Relaxed structures: P6/mmm TaB2(10-12) on Fm-3m CdF2(111)

5 cells of TaB2(10-12) on 8 of CdF2(111), with [10-1-1] along [1-21]; the film is strained by +4.9% and −1.3% in the plane and −0.3% along its normal. The learned potential PET-MAD placed the film on the substrate, for up to three pairs of terminations. DFT then relaxed up to 6 Å on each side of the interface, with the rest of the substrate held and the rest of the film rigid, and the same atoms of each slab alone.

The interface (80 B, 48 Cd, 96 F and 40 Ta atoms), relaxed in r2SCAN+rVV10:
264
Lattice="0 6.5872 0 -15.2126 0 0 0 0 43.2" pbc="T T F"
F -15.211 0.004 6.611
F -11.408 0.004 6.611
F -7.605 0.004 6.611
F -3.802 0.004 6.611
F -13.309 3.297 6.611
F -9.506 3.297 6.611
F -5.703 3.297 6.611
F -1.9 3.297 6.611
Cd -13.307 1.1 7.389
Cd -9.504 1.1 7.389
Cd -5.701 1.1 7.389
Cd -1.898 1.1 7.389
Cd -15.209 4.394 7.389
Cd -11.406 4.394 7.389
Cd -7.603 4.394 7.389
Cd -3.799 4.394 7.389
F -15.21 2.197 8.185
F -11.407 2.197 8.185
F -7.604 2.197 8.185
F -3.801 2.197 8.185
F -13.309 5.491 8.185
F -9.506 5.491 8.185
F -5.703 5.491 8.185
F -1.899 5.491 8.185
F -13.31 1.099 9.728
F -9.507 1.099 9.728
F -5.704 1.099 9.728
F -1.901 1.099 9.728
F -11.408 4.393 9.728
F -7.605 4.393 9.728
F -3.802 4.393 9.728
F 0.001 4.393 9.728
Cd -11.409 2.196 10.491
Cd -7.606 2.196 10.491
Cd -3.803 2.196 10.491
Cd 0.001 2.196 10.491
Cd -13.31 5.489 10.491
Cd -9.507 5.489 10.491
Cd -5.704 5.489 10.491
Cd -1.901 5.489 10.491
F -11.41 0 11.273
F -7.607 0 11.273
F -3.804 0 11.273
F 0 0 11.273
F -13.311 3.293 11.273
F -9.508 3.293 11.273
F -5.705 3.293 11.273
F -1.902 3.293 11.273
F -11.409 2.196 12.812
F -7.606 2.196 12.812
F -3.803 2.196 12.812
F 0 2.196 12.812
F -13.311 5.489 12.812
F -9.508 5.489 12.812
F -5.705 5.489 12.812
F -1.902 5.489 12.812
Cd -11.409 0 13.589
Cd -7.606 0 13.589
Cd -3.803 0 13.589
Cd 0 0 13.589
Cd -13.311 3.294 13.589
Cd -9.508 3.294 13.589
Cd -5.705 3.294 13.589
Cd -1.902 3.294 13.589
F -13.311 1.098 14.365
F -9.508 1.098 14.365
F -5.705 1.098 14.365
F -1.902 1.098 14.365
F -11.409 4.391 14.365
F -7.606 4.391 14.365
F -3.803 4.391 14.365
F 0 4.391 14.365
F -11.409 0 15.918
F -7.606 0 15.918
F -3.803 0 15.918
F 0 0 15.918
F -13.311 3.294 15.918
F -9.508 3.294 15.918
F -5.705 3.294 15.918
F -1.902 3.294 15.918
Cd -13.311 1.098 16.694
Cd -9.508 1.098 16.694
Cd -5.705 1.098 16.694
Cd -1.902 1.098 16.694
Cd -11.409 4.391 16.694
Cd -7.606 4.391 16.694
Cd -3.803 4.391 16.694
Cd 0 4.391 16.694
F -11.409 2.196 17.47
F -7.606 2.196 17.47
F -3.803 2.196 17.47
F 0 2.196 17.47
F -13.311 5.489 17.47
F -9.508 5.489 17.47
F -5.705 5.489 17.47
F -1.902 5.489 17.47
F -5.704 1.155 18.95
F -9.527 1.009 19.03
F -1.883 1.008 19.03
F -13.311 1.131 18.954
F -15.113 4.428 19.125
F -11.509 4.428 19.125
F -7.506 4.422 19.111
F -3.903 4.422 19.111
Cd -11.392 2.225 19.762
Cd -7.626 2.239 19.769
Cd -3.783 2.239 19.769
Cd -0.017 2.225 19.762
Cd -9.501 5.443 19.787
Cd -1.908 5.443 19.786
Cd -13.311 5.577 19.821
Cd -5.705 5.605 19.795
F -9.512 3.24 20.467
F -1.896 3.24 20.468
F -7.513 0.177 20.618
F -3.896 0.177 20.617
F -15.076 0.169 20.679
F -11.546 0.169 20.679
F -13.311 2.807 20.942
F -5.704 2.803 20.953
F -5.704 5.226 22.042
F -9.489 5.699 21.966
F -1.92 5.7 21.965
F -13.311 5.146 22.202
Cd -7.621 0.01 22.827
Cd -3.788 0.009 22.827
Cd -15.202 6.533 22.863
Cd -11.419 6.532 22.863
F -7.967 2.223 23.095
F -3.442 2.222 23.096
F -11.122 2.248 23.223
F -0.288 2.249 23.221
Cd -13.311 3.046 23.162
Cd -5.704 3.186 23.159
F -5.704 0.958 23.462
F -13.31 0.808 23.614
F -7.179 4.874 24.219
F -4.23 4.873 24.219
F -9.779 6.131 24.32
F -1.629 6.131 24.32
Cd -9.426 2.911 24.648
Cd -1.984 2.911 24.648
F -14.629 4.797 24.676
F -11.992 4.797 24.675
Ta -7.168 5.265 26.239
Ta -4.241 5.264 26.239
Ta -13.31 5.44 26.226
Ta -10.31 5.399 26.183
Ta -1.099 5.399 26.183
B -5.704 0.516 26.273
B -14.834 0.574 26.527
B -11.787 0.575 26.527
B -7.232 1.015 26.574
B -4.177 1.014 26.574
B -10.249 1.108 26.646
B -1.16 1.108 26.647
B -13.311 1.158 26.61
B -8.74 0.326 26.858
B -2.669 0.326 26.858
Ta -5.704 2.638 27.469
Ta -8.759 2.659 27.51
Ta -2.65 2.659 27.51
Ta -14.833 2.69 27.577
Ta -11.788 2.69 27.577
B -8.748 5.176 27.939
B -2.66 5.176 27.939
B -5.704 5.128 28.003
B -14.832 5.151 27.978
B -11.789 5.151 27.978
B -13.311 4.404 28.38
B -10.262 4.385 28.366
B -7.225 4.368 28.376
B -4.184 4.368 28.376
B -1.147 4.385 28.366
Ta -13.31 0.266 28.893
Ta -10.27 0.26 28.882
Ta -7.234 0.271 28.891
Ta -4.174 0.271 28.892
Ta -1.138 0.26 28.882
B -10.258 2.78 29.343
B -7.225 2.76 29.318
B -4.183 2.76 29.318
B -1.151 2.78 29.343
B -13.311 2.781 29.351
B -5.704 1.961 29.742
B -14.832 1.984 29.768
B -11.789 1.984 29.768
B -8.746 1.987 29.786
B -2.662 1.987 29.786
Ta -14.84 4.461 30.272
Ta -11.781 4.461 30.272
Ta -8.749 4.451 30.259
Ta -5.704 4.455 30.279
Ta -2.66 4.451 30.259
B -14.828 0.373 30.738
B -11.793 0.373 30.738
B -8.745 0.371 30.728
B -5.704 0.373 30.74
B -2.664 0.371 30.728
B -13.31 6.175 31.185
B -10.27 6.179 31.186
B -7.223 6.175 31.189
B -4.186 6.175 31.189
B -1.138 6.179 31.186
Ta -13.31 2.087 31.66
Ta -10.268 2.087 31.66
Ta -7.225 2.087 31.66
Ta -4.183 2.087 31.66
Ta -1.14 2.087 31.66
B -13.311 4.587 32.113
B -10.268 4.587 32.113
B -7.226 4.587 32.113
B -4.183 4.587 32.113
B -1.141 4.587 32.113
B -14.832 3.786 32.561
B -11.789 3.786 32.561
B -8.747 3.786 32.561
B -5.704 3.786 32.561
B -2.662 3.786 32.561
Ta -14.831 6.25 33.069
Ta -11.789 6.25 33.069
Ta -8.746 6.25 33.069
Ta -5.704 6.25 33.069
Ta -2.661 6.25 33.069
B -14.832 2.148 33.499
B -11.79 2.148 33.499
B -8.748 2.148 33.499
B -5.705 2.148 33.499
B -2.662 2.148 33.499
B -13.311 1.318 33.948
B -10.268 1.318 33.948
B -7.226 1.318 33.948
B -4.183 1.318 33.948
B -1.141 1.318 33.948
Ta -13.311 3.874 34.384
Ta -10.268 3.874 34.384
Ta -7.226 3.874 34.384
Ta -4.183 3.874 34.384
Ta -1.141 3.874 34.384
B -13.31 6.296 35.09
B -10.268 6.296 35.09
B -7.226 6.296 35.09
B -4.183 6.296 35.09
B -1.14 6.296 35.09
B -14.831 5.509 35.492
B -11.789 5.509 35.492
B -8.746 5.509 35.492
B -5.704 5.509 35.492
B -2.661 5.509 35.492
Ta -14.831 1.52 35.733
Ta -11.789 1.52 35.733
Ta -8.746 1.52 35.733
Ta -5.704 1.52 35.733
Ta -2.661 1.52 35.733
B -14.831 3.854 36.282
B -11.789 3.854 36.282
B -8.746 3.854 36.282
B -5.703 3.854 36.282
B -2.661 3.854 36.282
B -13.309 3.055 36.537
B -10.267 3.055 36.537
B -7.224 3.055 36.537
B -4.182 3.055 36.537
B -1.139 3.055 36.537

The strained slab of P6/mmm TaB2(10-12) alone (80 B and 40 Ta atoms), relaxed in r2SCAN+rVV10:
120
Lattice="0 6.5872 0 -15.2126 0 0 0 0 24" pbc="T T F"
B -14.832 0.624 6.915
B -11.789 0.624 6.915
B -8.747 0.624 6.915
B -5.704 0.624 6.914
B -2.662 0.624 6.915
Ta -13.311 5.432 6.897
Ta -10.268 5.432 6.897
Ta -7.226 5.432 6.897
Ta -4.183 5.432 6.897
Ta -1.14 5.432 6.897
B -13.311 1.188 7.139
B -10.268 1.188 7.139
B -7.226 1.188 7.139
B -4.183 1.188 7.139
B -1.141 1.188 7.139
Ta -14.832 2.777 8.068
Ta -11.789 2.777 8.068
Ta -8.747 2.777 8.068
Ta -5.704 2.777 8.068
Ta -2.662 2.777 8.068
B -14.832 5.219 8.589
B -11.789 5.219 8.589
B -8.747 5.219 8.589
B -5.704 5.219 8.589
B -2.662 5.219 8.589
B -13.311 4.442 8.984
B -10.268 4.442 8.985
B -7.226 4.442 8.984
B -4.183 4.442 8.984
B -1.141 4.442 8.984
Ta -13.311 0.344 9.469
Ta -10.268 0.344 9.469
Ta -7.226 0.344 9.469
Ta -4.183 0.344 9.47
Ta -1.141 0.344 9.469
B -13.311 2.83 9.902
B -10.268 2.83 9.902
B -7.226 2.831 9.902
B -4.183 2.831 9.902
B -1.141 2.831 9.902
B -14.832 2.043 10.331
B -11.789 2.043 10.331
B -8.747 2.043 10.331
B -5.704 2.043 10.331
B -2.662 2.043 10.331
Ta -14.832 4.525 10.849
Ta -11.79 4.525 10.849
Ta -8.747 4.525 10.849
Ta -5.704 4.525 10.849
Ta -2.662 4.525 10.849
B -14.832 0.446 11.304
B -11.789 0.446 11.304
B -8.747 0.446 11.304
B -5.704 0.446 11.304
B -2.662 0.446 11.304
B -13.311 6.255 11.765
B -10.268 6.255 11.765
B -7.226 6.255 11.765
B -4.183 6.255 11.765
B -1.141 6.255 11.765
Ta -13.311 2.16 12.239
Ta -10.268 2.16 12.239
Ta -7.226 2.16 12.239
Ta -4.183 2.16 12.239
Ta -1.141 2.16 12.239
B -13.311 4.659 12.692
B -10.268 4.659 12.692
B -7.226 4.659 12.692
B -4.184 4.659 12.692
B -1.141 4.659 12.692
B -14.832 3.859 13.14
B -11.79 3.859 13.14
B -8.747 3.859 13.14
B -5.705 3.859 13.14
B -2.662 3.859 13.14
Ta -14.832 6.323 13.648
Ta -11.789 6.323 13.648
Ta -8.746 6.323 13.648
Ta -5.704 6.323 13.648
Ta -2.662 6.323 13.648
B -14.833 2.22 14.078
B -11.79 2.22 14.078
B -8.748 2.22 14.078
B -5.705 2.22 14.078
B -2.663 2.22 14.078
B -13.311 1.39 14.527
B -10.269 1.39 14.527
B -7.226 1.39 14.527
B -4.184 1.39 14.527
B -1.141 1.39 14.527
Ta -13.311 3.946 14.963
Ta -10.268 3.946 14.963
Ta -7.226 3.946 14.963
Ta -4.184 3.946 14.963
Ta -1.141 3.946 14.963
B -13.311 6.368 15.669
B -10.268 6.368 15.669
B -7.226 6.368 15.669
B -4.183 6.368 15.669
B -1.141 6.368 15.669
B -14.832 5.582 16.071
B -11.789 5.582 16.071
B -8.747 5.582 16.071
B -5.704 5.582 16.071
B -2.662 5.582 16.071
Ta -14.832 1.593 16.312
Ta -11.789 1.593 16.312
Ta -8.747 1.593 16.312
Ta -5.704 1.593 16.312
Ta -2.662 1.593 16.312
B -14.831 3.927 16.861
B -11.789 3.927 16.861
B -8.746 3.927 16.861
B -5.704 3.927 16.861
B -2.661 3.927 16.861
B -13.309 3.128 17.116
B -10.267 3.128 17.116
B -7.224 3.128 17.116
B -4.182 3.128 17.116
B -1.139 3.128 17.116

The interface (80 B, 48 Cd, 96 F and 40 Ta atoms), relaxed in r2SCAN+rVV10:
264
Lattice="0 6.5872 0 -15.2126 0 0 0 0 43.2" pbc="T T F"
F -15.211 0.004 7.022
F -11.408 0.004 7.022
F -7.605 0.004 7.022
F -3.802 0.004 7.022
F -13.309 3.297 7.022
F -9.506 3.297 7.022
F -5.703 3.297 7.022
F -1.9 3.297 7.022
Cd -13.307 1.1 7.8
Cd -9.504 1.1 7.8
Cd -5.701 1.1 7.8
Cd -1.898 1.1 7.8
Cd -15.209 4.394 7.8
Cd -11.406 4.394 7.8
Cd -7.603 4.394 7.8
Cd -3.799 4.394 7.8
F -15.21 2.197 8.596
F -11.407 2.197 8.596
F -7.604 2.197 8.596
F -3.801 2.197 8.596
F -13.309 5.491 8.596
F -9.506 5.491 8.596
F -5.703 5.491 8.596
F -1.899 5.491 8.596
F -13.31 1.099 10.139
F -9.507 1.099 10.139
F -5.704 1.099 10.139
F -1.901 1.099 10.139
F -11.408 4.393 10.139
F -7.605 4.393 10.139
F -3.802 4.393 10.139
F 0.001 4.393 10.139
Cd -11.409 2.196 10.902
Cd -7.606 2.196 10.902
Cd -3.803 2.196 10.902
Cd 0.001 2.196 10.902
Cd -13.31 5.489 10.902
Cd -9.507 5.489 10.902
Cd -5.704 5.489 10.902
Cd -1.901 5.489 10.902
F -11.41 0 11.685
F -7.607 0 11.685
F -3.804 0 11.685
F 0 0 11.685
F -13.311 3.293 11.685
F -9.508 3.293 11.685
F -5.705 3.293 11.685
F -1.902 3.293 11.685
F -11.409 2.196 13.224
F -7.606 2.196 13.224
F -3.803 2.196 13.224
F 0 2.196 13.224
F -13.311 5.489 13.224
F -9.508 5.489 13.224
F -5.705 5.489 13.224
F -1.902 5.489 13.224
Cd -11.409 0 14
Cd -7.606 0 14
Cd -3.803 0 14
Cd 0 0 14
Cd -13.311 3.294 14
Cd -9.508 3.294 14
Cd -5.705 3.294 14
Cd -1.902 3.294 14
F -13.311 1.098 14.776
F -9.508 1.098 14.776
F -5.705 1.098 14.776
F -1.902 1.098 14.776
F -11.409 4.391 14.776
F -7.606 4.391 14.776
F -3.803 4.391 14.776
F 0 4.391 14.776
F -11.409 0 16.329
F -7.606 0 16.329
F -3.803 0 16.329
F 0 0 16.329
F -13.311 3.294 16.329
F -9.508 3.294 16.329
F -5.705 3.294 16.329
F -1.902 3.294 16.329
Cd -13.311 1.098 17.105
Cd -9.508 1.098 17.105
Cd -5.705 1.098 17.105
Cd -1.902 1.098 17.105
Cd -11.409 4.391 17.105
Cd -7.606 4.391 17.105
Cd -3.803 4.391 17.105
Cd 0 4.391 17.105
F -11.409 2.196 17.882
F -7.606 2.196 17.882
F -3.803 2.196 17.882
F 0 2.196 17.882
F -13.311 5.489 17.882
F -9.508 5.489 17.882
F -5.705 5.489 17.882
F -1.902 5.489 17.882
F -13.315 1.142 19.403
F -1.898 1.142 19.403
F -11.392 4.348 19.443
F -3.821 4.348 19.443
F -15.211 4.357 19.418
F -9.509 1.188 19.455
F -5.707 1.19 19.456
F -7.605 4.352 19.468
Cd -13.323 5.46 20.115
Cd -1.886 5.459 20.115
Cd 0 2.2 20.225
Cd -9.488 5.504 20.208
Cd -5.725 5.506 20.21
Cd -11.414 2.227 20.257
Cd -7.607 2.23 20.285
Cd -3.799 2.229 20.257
F -15.21 0.036 20.849
F -11.441 0.003 20.793
F -3.766 0.003 20.786
F -7.609 0.042 20.887
F -13.349 3.235 21.09
F -1.863 3.237 21.091
F -9.533 3.337 21.208
F -5.682 3.341 21.212
F -13.393 5.497 22.336
F -1.81 5.498 22.335
F -9.505 5.801 22.462
F -5.704 5.818 22.461
F -11.518 2.045 22.66
F -3.688 2.044 22.655
F -7.608 2.126 22.675
F -15.21 2.056 22.758
Cd -11.58 6.495 23.041
Cd -3.624 6.495 23.034
Cd -15.206 6.487 23.151
Cd -7.607 0.069 23.328
Cd -13.324 3.308 23.493
Cd -1.883 3.308 23.495
Cd -9.493 3.399 23.549
Cd -5.713 3.39 23.549
F -11.445 4.434 23.697
F -3.765 4.432 23.682
F -7.6 4.577 23.797
F -15.209 4.438 23.896
F -13.508 0.298 24.621
F -1.684 0.296 24.624
F -10.364 0.208 24.789
F -4.818 0.205 24.794
B -9.09 2.563 25.831
B -6.091 2.563 25.831
B -15.197 2.486 25.923
B -12.141 2.538 25.891
B -3.041 2.541 25.889
B -13.661 3.268 26.145
B -10.613 3.296 26.148
B -4.568 3.297 26.149
B -1.521 3.269 26.146
B -7.591 3.334 26.185
Ta -13.657 0.886 26.609
Ta -10.613 0.922 26.633
Ta -4.569 0.923 26.634
Ta -1.526 0.887 26.608
Ta -7.591 0.963 26.731
B -13.673 4.9 27.024
B -1.508 4.9 27.025
B -7.591 4.962 27
B -10.632 4.905 27.057
B -4.55 4.906 27.057
B -15.197 5.69 27.373
B -12.153 5.69 27.397
B -9.112 5.716 27.426
B -6.069 5.717 27.427
B -3.028 5.691 27.398
Ta -15.196 3.281 28.068
Ta -12.165 3.273 28.082
Ta -9.12 3.291 28.068
Ta -6.061 3.291 28.068
Ta -3.016 3.272 28.082
B -15.197 0.744 28.437
B -12.156 0.755 28.445
B -3.026 0.756 28.445
B -9.123 0.758 28.469
B -6.058 0.758 28.469
B -13.68 1.555 28.916
B -10.637 1.563 28.939
B -7.591 1.564 28.93
B -4.544 1.563 28.94
B -1.501 1.555 28.917
Ta -13.681 5.688 29.395
Ta -10.644 5.678 29.412
Ta -7.591 5.675 29.409
Ta -4.538 5.678 29.412
Ta -1.5 5.688 29.396
B -13.677 3.177 29.896
B -10.633 3.179 29.902
B -7.591 3.186 29.888
B -4.548 3.179 29.903
B -1.504 3.177 29.896
B -15.197 3.993 30.329
B -12.156 3.995 30.335
B -9.111 3.999 30.335
B -6.07 3.999 30.335
B -3.025 3.995 30.335
Ta -15.197 1.496 30.793
Ta -12.157 1.488 30.79
Ta -9.116 1.505 30.79
Ta -6.066 1.505 30.79
Ta -3.024 1.489 30.79
B -15.197 5.583 31.274
B -12.154 5.583 31.274
B -9.112 5.583 31.274
B -6.069 5.583 31.274
B -3.027 5.583 31.274
B -13.676 6.374 31.731
B -10.633 6.374 31.731
B -7.591 6.374 31.731
B -4.548 6.374 31.731
B -1.506 6.374 31.731
Ta -13.675 3.869 32.198
Ta -10.633 3.869 32.198
Ta -7.59 3.869 32.198
Ta -4.548 3.869 32.198
Ta -1.505 3.869 32.198
B -13.676 1.386 32.678
B -10.634 1.386 32.678
B -7.591 1.386 32.678
B -4.549 1.386 32.678
B -1.506 1.386 32.678
B -15.197 2.187 33.115
B -12.155 2.187 33.115
B -9.112 2.187 33.115
B -6.07 2.187 33.115
B -3.027 2.187 33.115
Ta -15.197 6.309 33.585
Ta -12.154 6.309 33.585
Ta -9.112 6.309 33.585
Ta -6.069 6.309 33.585
Ta -3.027 6.309 33.585
B -15.197 3.808 34.039
B -12.154 3.808 34.039
B -9.112 3.808 34.039
B -6.069 3.808 34.039
B -3.027 3.808 34.039
B -13.676 4.605 34.441
B -10.633 4.605 34.441
B -7.591 4.605 34.441
B -4.548 4.605 34.441
B -1.506 4.605 34.441
Ta -13.675 2.13 34.958
Ta -10.633 2.13 34.958
Ta -7.59 2.13 34.958
Ta -4.548 2.13 34.958
Ta -1.505 2.13 34.958
B -15.196 0.528 35.866
B -12.154 0.528 35.866
B -9.111 0.528 35.866
B -6.069 0.528 35.866
B -3.026 0.528 35.866
B -13.675 6.468 35.912
B -10.633 6.468 35.912
B -7.59 6.468 35.912
B -4.548 6.468 35.912
B -1.505 6.468 35.912
Ta -15.198 4.692 36.151
Ta -12.155 4.692 36.151
Ta -9.113 4.692 36.151
Ta -6.071 4.692 36.151
Ta -3.028 4.692 36.151

The strained slab of P6/mmm TaB2(10-12) alone (80 B and 40 Ta atoms), relaxed in r2SCAN+rVV10:
120
Lattice="0 6.5872 0 -15.2126 0 0 0 0 24" pbc="T T F"
B -15.194 2.534 6.849
B -12.152 2.534 6.849
B -9.109 2.534 6.849
B -6.067 2.534 6.849
B -3.024 2.534 6.849
B -13.673 3.325 7.12
B -10.63 3.325 7.12
B -7.588 3.325 7.12
B -4.545 3.325 7.12
B -1.503 3.325 7.12
Ta -13.673 0.984 7.691
Ta -10.631 0.984 7.691
Ta -7.588 0.984 7.691
Ta -4.546 0.984 7.691
Ta -1.503 0.984 7.691
B -13.673 4.978 7.957
B -10.631 4.978 7.957
B -7.588 4.979 7.956
B -4.546 4.978 7.957
B -1.503 4.978 7.957
B -15.194 5.759 8.351
B -12.152 5.759 8.351
B -9.109 5.759 8.351
B -6.067 5.759 8.351
B -3.024 5.759 8.351
Ta -15.194 3.359 9.03
Ta -12.152 3.359 9.03
Ta -9.109 3.359 9.03
Ta -6.067 3.359 9.03
Ta -3.024 3.359 9.03
B -15.194 0.791 9.451
B -12.152 0.791 9.451
B -9.109 0.791 9.451
B -6.067 0.791 9.451
B -3.024 0.791 9.451
B -13.673 1.615 9.895
B -10.631 1.615 9.895
B -7.588 1.615 9.895
B -4.546 1.615 9.895
B -1.503 1.615 9.895
Ta -13.673 5.724 10.373
Ta -10.631 5.724 10.373
Ta -7.588 5.724 10.373
Ta -4.546 5.724 10.373
Ta -1.503 5.724 10.373
B -13.673 3.227 10.857
B -10.631 3.227 10.857
B -7.588 3.227 10.857
B -4.545 3.227 10.857
B -1.503 3.227 10.857
B -15.194 4.038 11.298
B -12.152 4.038 11.298
B -9.109 4.038 11.298
B -6.067 4.038 11.298
B -3.024 4.038 11.298
Ta -15.194 1.543 11.762
Ta -12.152 1.543 11.762
Ta -9.11 1.543 11.762
Ta -6.067 1.543 11.762
Ta -3.024 1.543 11.762
B -15.194 5.628 12.24
B -12.152 5.628 12.24
B -9.109 5.628 12.24
B -6.067 5.628 12.24
B -3.024 5.628 12.24
B -13.674 6.419 12.697
B -10.631 6.419 12.697
B -7.589 6.419 12.697
B -4.546 6.419 12.697
B -1.504 6.419 12.697
Ta -13.673 3.914 13.164
Ta -10.63 3.914 13.164
Ta -7.588 3.914 13.164
Ta -4.545 3.914 13.164
Ta -1.503 3.914 13.164
B -13.674 1.431 13.644
B -10.631 1.431 13.644
B -7.589 1.431 13.644
B -4.546 1.431 13.644
B -1.504 1.431 13.644
B -15.195 2.231 14.081
B -12.152 2.231 14.081
B -9.11 2.231 14.081
B -6.067 2.231 14.081
B -3.025 2.231 14.081
Ta -15.194 6.354 14.55
Ta -12.152 6.354 14.55
Ta -9.109 6.354 14.55
Ta -6.067 6.354 14.55
Ta -3.024 6.354 14.55
B -15.194 3.852 15.005
B -12.152 3.852 15.005
B -9.109 3.852 15.005
B -6.067 3.852 15.005
B -3.024 3.852 15.005
B -13.673 4.65 15.406
B -10.631 4.65 15.406
B -7.588 4.65 15.406
B -4.546 4.65 15.406
B -1.503 4.65 15.406
Ta -13.673 2.174 15.924
Ta -10.63 2.174 15.924
Ta -7.588 2.174 15.924
Ta -4.545 2.174 15.924
Ta -1.502 2.174 15.924
B -15.194 0.573 16.832
B -12.152 0.573 16.832
B -9.109 0.573 16.832
B -6.067 0.573 16.832
B -3.024 0.573 16.832
B -13.673 6.512 16.878
B -10.63 6.512 16.878
B -7.588 6.512 16.878
B -4.545 6.512 16.878
B -1.503 6.512 16.878
Ta -15.196 4.737 17.117
Ta -12.153 4.737 17.117
Ta -9.111 4.737 17.117
Ta -6.068 4.737 17.117
Ta -3.026 4.737 17.117
